Relaxed structures: Fd-3m Si(100) on Pm-3m BaZrO3(100)

5 cells of Si(100) on 4 of BaZrO3(100), with [031] along [010]; the film is strained by −2.3% and −2.3% in the plane and +2.1% along its normal. The learned potential PET-MAD placed the film on the substrate, for up to three pairs of terminations. DFT then relaxed up to 6 Å on each side of the interface, with the rest of the substrate held and the rest of the film rigid, and the same atoms of each slab alone.

The interface (Ba20H10O60Si85Zr20), relaxed in r2SCAN+rVV10:
195
Lattice="8.3894 0 0 0 8.3894 0 0 0 57.6" pbc="T T F"
O 2.089 2.092 6.502
O 6.283 2.092 6.502
O 2.089 6.287 6.502
O 6.283 6.287 6.502
Ba 0.007 0.002 6.652
Ba 4.201 0.002 6.652
Ba 0.007 4.197 6.652
Ba 4.201 4.197 6.652
Zr 2.098 2.097 8.543
Zr 6.293 2.097 8.543
Zr 2.098 6.291 8.543
Zr 6.293 6.291 8.543
O 4.193 2.091 8.569
O 8.388 2.091 8.569
O 2.095 4.192 8.569
O 6.29 4.192 8.569
O 4.193 6.285 8.569
O 8.388 6.285 8.569
O 2.095 8.387 8.569
O 6.29 8.387 8.569
Ba 0 -0.001 10.716
Ba 4.195 -0.001 10.716
O 2.097 2.096 10.694
O 6.292 2.096 10.694
Ba 0 4.194 10.716
Ba 4.195 4.194 10.716
O 2.097 6.29 10.694
O 6.292 6.29 10.694
O 2.097 0 12.783
O 6.292 0 12.783
O 0 2.097 12.783
Zr 2.097 2.097 12.783
O 4.195 2.097 12.783
Zr 6.292 2.097 12.783
O 2.097 4.195 12.783
O 6.292 4.195 12.783
O 0 6.292 12.783
Zr 2.097 6.292 12.783
O 4.195 6.292 12.783
Zr 6.292 6.292 12.783
Ba 0 0 14.881
Ba 4.195 0 14.881
O 2.097 2.097 14.881
O 6.292 2.097 14.881
Ba 0 4.195 14.881
Ba 4.195 4.195 14.881
O 2.097 6.292 14.881
O 6.292 6.292 14.881
O 2.097 0 16.978
O 6.292 0 16.978
O 0 2.097 16.978
Zr 2.097 2.097 16.978
O 4.195 2.097 16.978
Zr 6.292 2.097 16.978
O 2.097 4.195 16.978
O 6.292 4.195 16.978
O 0 6.292 16.978
Zr 2.097 6.292 16.978
O 4.195 6.292 16.978
Zr 6.292 6.292 16.978
Ba 0 0 19.075
Ba 4.195 0 19.075
O 2.097 2.097 19.075
O 6.292 2.097 19.075
Ba 0 4.195 19.075
Ba 4.195 4.195 19.075
O 2.097 6.292 19.075
O 6.292 6.292 19.075
O 4.181 2.068 21.112
O 2.12 4.202 21.12
O 0.009 6.273 21.055
O 6.296 8.383 21.118
O 0.005 2.109 21.163
Zr 2.094 2.101 21.157
Zr 6.284 2.085 21.164
O 6.259 4.196 21.151
Zr 2.066 6.276 21.164
Zr 6.297 6.294 21.172
O 4.173 6.313 21.282
O 2.075 8.38 21.268
O 6.245 2.082 23.215
Ba 4.266 4.118 23.242
Ba 8.272 4.09 23.245
O 6.541 6.325 23.237
Ba 8.291 0.027 23.296
Ba 4.262 0.09 23.27
O 2.157 2.282 23.278
O 1.792 6.11 23.427
O 0.056 2.022 24.994
O 4.127 6.24 25.036
O 6.332 4.243 25.064
O 2.206 0.002 25.215
O 4.139 2.215 25.157
O 6.224 8.388 25.152
Zr 2.076 2.016 25.264
Zr 6.122 6.277 25.304
Zr 2.126 6.368 25.328
Zr 6.266 2.088 25.428
O 1.928 4.236 25.976
O 0.083 6.707 25.998
Si 1.493 3.889 27.607
Si 7.688 2.771 27.7
Si 8.186 7.064 27.651
Si 4.725 1.243 27.79
Si 6.064 6.058 27.992
Si 8.146 0.784 28.848
Si 3.028 2.481 28.826
Si 1.317 5.81 28.958
Si 4.749 7.645 29.009
Si 6.559 4.158 29.182
Si 1.451 1.537 30.293
Si 4.722 3.328 30.315
Si 3.068 6.677 30.294
Si 6.493 0.063 30.369
Si 8.186 4.992 30.545
Si 5.606 1.699 31.75
Si 3.934 5.027 31.717
Si 2.29 8.327 31.744
Si 0.654 3.237 31.757
Si 7.3 6.734 31.767
Si 3.958 0.812 33.127
Si 7.314 2.49 33.127
Si 2.28 4.168 33.127
Si 5.636 5.846 33.127
Si 0.602 7.524 33.127
Si 8.153 0.812 34.513
Si 3.119 2.49 34.513
Si 6.475 4.168 34.513
Si 1.441 5.846 34.513
Si 4.797 7.524 34.513
Si 1.441 1.651 35.898
Si 4.797 3.329 35.898
Si 8.153 5.007 35.898
Si 3.119 6.685 35.898
Si 6.475 8.363 35.898
Si 5.636 1.651 37.284
Si 0.602 3.329 37.284
Si 3.958 5.007 37.284
Si 7.314 6.685 37.284
Si 2.28 8.363 37.284
Si 3.958 0.812 38.67
Si 7.314 2.49 38.67
Si 2.28 4.168 38.67
Si 5.636 5.846 38.67
Si 0.602 7.524 38.67
Si 8.153 0.812 40.055
Si 3.119 2.49 40.055
Si 6.475 4.168 40.055
Si 1.441 5.846 40.055
Si 4.797 7.524 40.055
Si 1.441 1.651 41.441
Si 4.797 3.329 41.441
Si 8.153 5.007 41.441
Si 3.119 6.685 41.441
Si 6.475 8.363 41.441
Si 5.636 1.651 42.827
Si 0.602 3.329 42.827
Si 3.958 5.007 42.827
Si 7.314 6.685 42.827
Si 2.28 8.363 42.827
Si 3.958 0.812 44.212
Si 7.314 2.49 44.212
Si 2.28 4.168 44.212
Si 5.636 5.846 44.212
Si 0.602 7.524 44.212
Si 8.154 0.813 45.592
Si 3.121 2.491 45.592
Si 6.476 4.169 45.592
Si 1.443 5.847 45.592
Si 4.798 7.525 45.592
Si 1.457 1.626 46.974
Si 4.813 3.304 46.974
Si 8.168 4.982 46.974
Si 3.135 6.66 46.974
Si 6.49 8.338 46.974
Si 5.653 1.625 48.353
Si 0.62 3.303 48.353
Si 3.976 4.981 48.353
Si 7.331 6.659 48.353
Si 2.298 8.337 48.353
Si 3.826 1.085 49.672
Si 7.182 2.763 49.672
Si 2.148 4.441 49.672
Si 5.504 6.119 49.672
Si 0.471 7.797 49.672
H 8.198 0.724 49.863
H 3.164 2.402 49.863
H 6.52 4.08 49.863
H 1.486 5.757 49.863
H 4.842 7.435 49.863
H 4.065 0.622 51.061
H 7.42 2.3 51.061
H 2.387 3.978 51.061
H 5.743 5.655 51.061
H 0.709 7.333 51.061

The strained slab of Fd-3m Si(100) alone (H10Si85), relaxed in r2SCAN+rVV10:
95
Lattice="8.3894 0 0 0 8.3894 0 0 0 38.4" pbc="T T F"
Si 4.578 1.164 7.49
Si 0.08 7.309 7.461
Si 7.708 2.662 7.586
Si 1.342 3.68 8.149
Si 6.497 6.322 8.21
Si 8.127 0.766 8.934
Si 3.074 2.309 8.91
Si 1.257 5.875 8.922
Si 4.736 7.674 8.907
Si 6.537 4.131 8.981
Si 3.069 6.653 10.237
Si 4.736 3.339 10.265
Si 6.442 0.054 10.38
Si 1.422 1.501 10.375
Si 8.127 4.978 10.486
Si 5.545 1.692 11.741
Si 3.897 5 11.687
Si 0.584 3.228 11.752
Si 7.25 6.709 11.76
Si 2.272 8.258 11.756
Si 3.909 0.785 13.121
Si 7.264 2.463 13.121
Si 2.231 4.141 13.121
Si 5.587 5.819 13.121
Si 0.553 7.497 13.121
Si 8.103 0.785 14.507
Si 3.07 2.463 14.507
Si 6.425 4.141 14.507
Si 1.392 5.819 14.507
Si 4.748 7.497 14.507
Si 1.392 1.624 15.893
Si 4.748 3.302 15.893
Si 8.103 4.98 15.893
Si 3.07 6.658 15.893
Si 6.425 8.336 15.893
Si 5.587 1.624 17.279
Si 0.553 3.302 17.279
Si 3.909 4.98 17.279
Si 7.264 6.658 17.279
Si 2.231 8.336 17.279
Si 3.909 0.785 18.664
Si 7.264 2.463 18.664
Si 2.231 4.141 18.664
Si 5.587 5.819 18.664
Si 0.553 7.497 18.664
Si 8.103 0.785 20.05
Si 3.07 2.463 20.05
Si 6.425 4.141 20.05
Si 1.392 5.819 20.05
Si 4.748 7.497 20.05
Si 1.392 1.624 21.436
Si 4.748 3.302 21.436
Si 8.103 4.98 21.436
Si 3.07 6.658 21.436
Si 6.425 8.336 21.436
Si 5.587 1.624 22.821
Si 0.553 3.302 22.821
Si 3.909 4.98 22.821
Si 7.264 6.658 22.821
Si 2.231 8.336 22.821
Si 3.909 0.785 24.207
Si 7.264 2.463 24.207
Si 2.231 4.141 24.207
Si 5.587 5.819 24.207
Si 0.553 7.497 24.207
Si 8.105 0.786 25.587
Si 3.071 2.464 25.587
Si 6.427 4.142 25.587
Si 1.393 5.82 25.587
Si 4.749 7.498 25.587
Si 1.408 1.599 26.969
Si 4.763 3.277 26.969
Si 8.119 4.955 26.969
Si 3.085 6.633 26.969
Si 6.441 8.311 26.969
Si 5.604 1.598 28.348
Si 0.571 3.276 28.348
Si 3.926 4.954 28.348
Si 7.282 6.632 28.348
Si 2.248 8.31 28.348
Si 3.777 1.058 29.667
Si 7.133 2.736 29.667
Si 2.099 4.414 29.667
Si 5.455 6.092 29.667
Si 0.421 7.77 29.667
H 8.149 0.697 29.858
H 3.115 2.375 29.858
H 6.471 4.053 29.858
H 1.437 5.73 29.858
H 4.793 7.408 29.858
H 4.015 0.595 31.056
H 7.371 2.273 31.056
H 2.337 3.951 31.056
H 5.693 5.628 31.056
H 0.66 7.306 31.056

The interface (Ba20H10O60Si85Zr20), relaxed in r2SCAN+rVV10:
195
Lattice="8.3894 0 0 0 8.3894 0 0 0 60.48" pbc="T T F"
O 0.002 2.095 7.81
Zr 2.095 2.093 7.837
O 4.197 2.095 7.81
Zr 6.29 2.093 7.837
O 2.101 4.192 7.811
O 6.295 4.192 7.811
O 0.002 6.289 7.81
Zr 2.095 6.288 7.837
O 4.197 6.289 7.81
Zr 6.29 6.288 7.837
O 2.101 8.387 7.811
O 6.295 8.387 7.811
Ba 4.193 4.192 9.745
Ba 8.387 4.192 9.745
Ba 4.193 8.387 9.745
Ba 8.387 8.387 9.745
O 2.1 2.096 9.82
O 6.294 2.096 9.82
O 2.1 6.29 9.82
O 6.294 6.29 9.82
O 0.001 2.095 11.931
Zr 2.095 2.096 11.94
O 4.196 2.095 11.931
Zr 6.29 2.096 11.94
O 2.1 4.194 11.932
O 6.295 4.194 11.932
O 0.001 6.289 11.931
Zr 2.095 6.291 11.94
O 4.196 6.289 11.931
Zr 6.29 6.291 11.94
O 2.1 8.388 11.932
O 6.295 8.388 11.932
Ba 0 0 14.015
Ba 4.195 0 14.015
O 2.097 2.097 14.015
O 6.292 2.097 14.015
Ba 0 4.195 14.015
Ba 4.195 4.195 14.015
O 2.097 6.292 14.015
O 6.292 6.292 14.015
O 2.097 0 16.112
O 6.292 0 16.112
O 0 2.097 16.112
Zr 2.097 2.097 16.112
O 4.195 2.097 16.112
Zr 6.292 2.097 16.112
O 2.097 4.195 16.112
O 6.292 4.195 16.112
O 0 6.292 16.112
Zr 2.097 6.292 16.112
O 4.195 6.292 16.112
Zr 6.292 6.292 16.112
Ba 0 0 18.21
Ba 4.195 0 18.21
O 2.097 2.097 18.21
O 6.292 2.097 18.21
Ba 0 4.195 18.21
Ba 4.195 4.195 18.21
O 2.097 6.292 18.21
O 6.292 6.292 18.21
O 2.097 0 20.307
O 6.292 0 20.307
O 0 2.097 20.307
Zr 2.097 2.097 20.307
O 4.195 2.097 20.307
Zr 6.292 2.097 20.307
O 2.097 4.195 20.307
O 6.292 4.195 20.307
O 0 6.292 20.307
Zr 2.097 6.292 20.307
O 4.195 6.292 20.307
Zr 6.292 6.292 20.307
Ba 4.224 0.037 22.382
Ba 8.358 0.032 22.397
O 2.075 2.077 22.401
O 6.323 2.105 22.369
Ba 4.218 4.153 22.387
Ba 8.351 4.166 22.401
O 2.164 6.328 22.445
O 6.262 6.273 22.392
O 4.187 2.051 24.392
Zr 2.083 6.294 24.437
O 6.344 8.384 24.42
Zr 6.286 2.098 24.518
O 8.388 2.165 24.519
O 6.215 4.193 24.48
O 0.037 6.23 24.484
Zr 2.081 2.104 24.585
O 2.153 4.234 24.552
Zr 6.275 6.295 24.564
O 4.153 6.351 24.73
O 2.017 8.357 24.671
Ba 4.203 0.177 26.521
O 6.225 2.015 26.512
Ba 4.229 4.128 26.511
O 6.534 6.307 26.52
O 2.255 2.18 26.569
Ba 8.31 4.173 26.577
Ba 8.224 8.366 26.567
O 1.867 6.107 27.164
Si 2.479 6.394 28.683
Si 6.31 4.087 29.29
Si 5.741 7.888 29.313
Si 4.326 3.079 29.937
Si 7.736 0.499 29.997
Si 2.615 4.568 30.385
Si 1.129 7.508 30.376
Si 6.025 5.998 30.626
Si 4.459 0.91 30.652
Si 7.597 2.703 30.669
Si 2.621 0.172 31.881
Si 1.026 3.57 31.851
Si 7.761 6.835 31.922
Si 4.256 5.317 31.957
Si 6 1.869 32.158
Si 1.81 1.876 33.286
Si 0.182 5.179 33.348
Si 6.882 0.107 33.373
Si 5.12 3.625 33.37
Si 3.45 6.957 33.368
Si 0.135 1.027 34.731
Si 3.491 2.705 34.731
Si 6.847 4.383 34.731
Si 1.813 6.061 34.731
Si 5.169 7.739 34.731
Si 4.33 1.027 36.117
Si 7.686 2.705 36.117
Si 2.652 4.383 36.117
Si 6.008 6.061 36.117
Si 0.974 7.739 36.117
Si 2.652 0.188 37.502
Si 6.008 1.866 37.502
Si 0.974 3.544 37.502
Si 4.33 5.222 37.502
Si 7.686 6.9 37.502
Si 6.847 0.188 38.888
Si 1.813 1.866 38.888
Si 5.169 3.544 38.888
Si 0.135 5.222 38.888
Si 3.491 6.9 38.888
Si 0.135 1.027 40.274
Si 3.491 2.705 40.274
Si 6.847 4.383 40.274
Si 1.813 6.061 40.274
Si 5.169 7.739 40.274
Si 4.33 1.027 41.66
Si 7.686 2.705 41.66
Si 2.652 4.383 41.66
Si 6.008 6.061 41.66
Si 0.974 7.739 41.66
Si 2.652 0.188 43.045
Si 6.008 1.866 43.045
Si 0.974 3.544 43.045
Si 4.33 5.222 43.045
Si 7.686 6.9 43.045
Si 6.847 0.188 44.431
Si 1.813 1.866 44.431
Si 5.169 3.544 44.431
Si 0.135 5.222 44.431
Si 3.491 6.9 44.431
Si 0.135 1.027 45.817
Si 3.491 2.705 45.817
Si 6.847 4.383 45.817
Si 1.813 6.061 45.817
Si 5.169 7.739 45.817
Si 4.332 1.028 47.196
Si 7.687 2.706 47.196
Si 2.654 4.384 47.196
Si 6.009 6.062 47.196
Si 0.976 7.74 47.196
Si 2.668 0.163 48.579
Si 6.023 1.841 48.579
Si 0.99 3.519 48.579
Si 4.346 5.197 48.579
Si 7.701 6.875 48.579
Si 6.864 0.162 49.957
Si 1.831 1.84 49.957
Si 5.186 3.518 49.957
Si 0.153 5.196 49.957
Si 3.509 6.873 49.957
Si 0.004 1.3 51.276
Si 3.359 2.978 51.276
Si 6.715 4.656 51.276
Si 1.681 6.334 51.276
Si 5.037 8.011 51.276
H 4.375 0.939 51.468
H 7.731 2.616 51.468
H 2.697 4.294 51.468
H 6.053 5.972 51.468
H 1.019 7.65 51.468
H 0.242 0.837 52.665
H 3.598 2.514 52.665
H 6.954 4.192 52.665
H 1.92 5.87 52.665
H 5.276 7.548 52.665
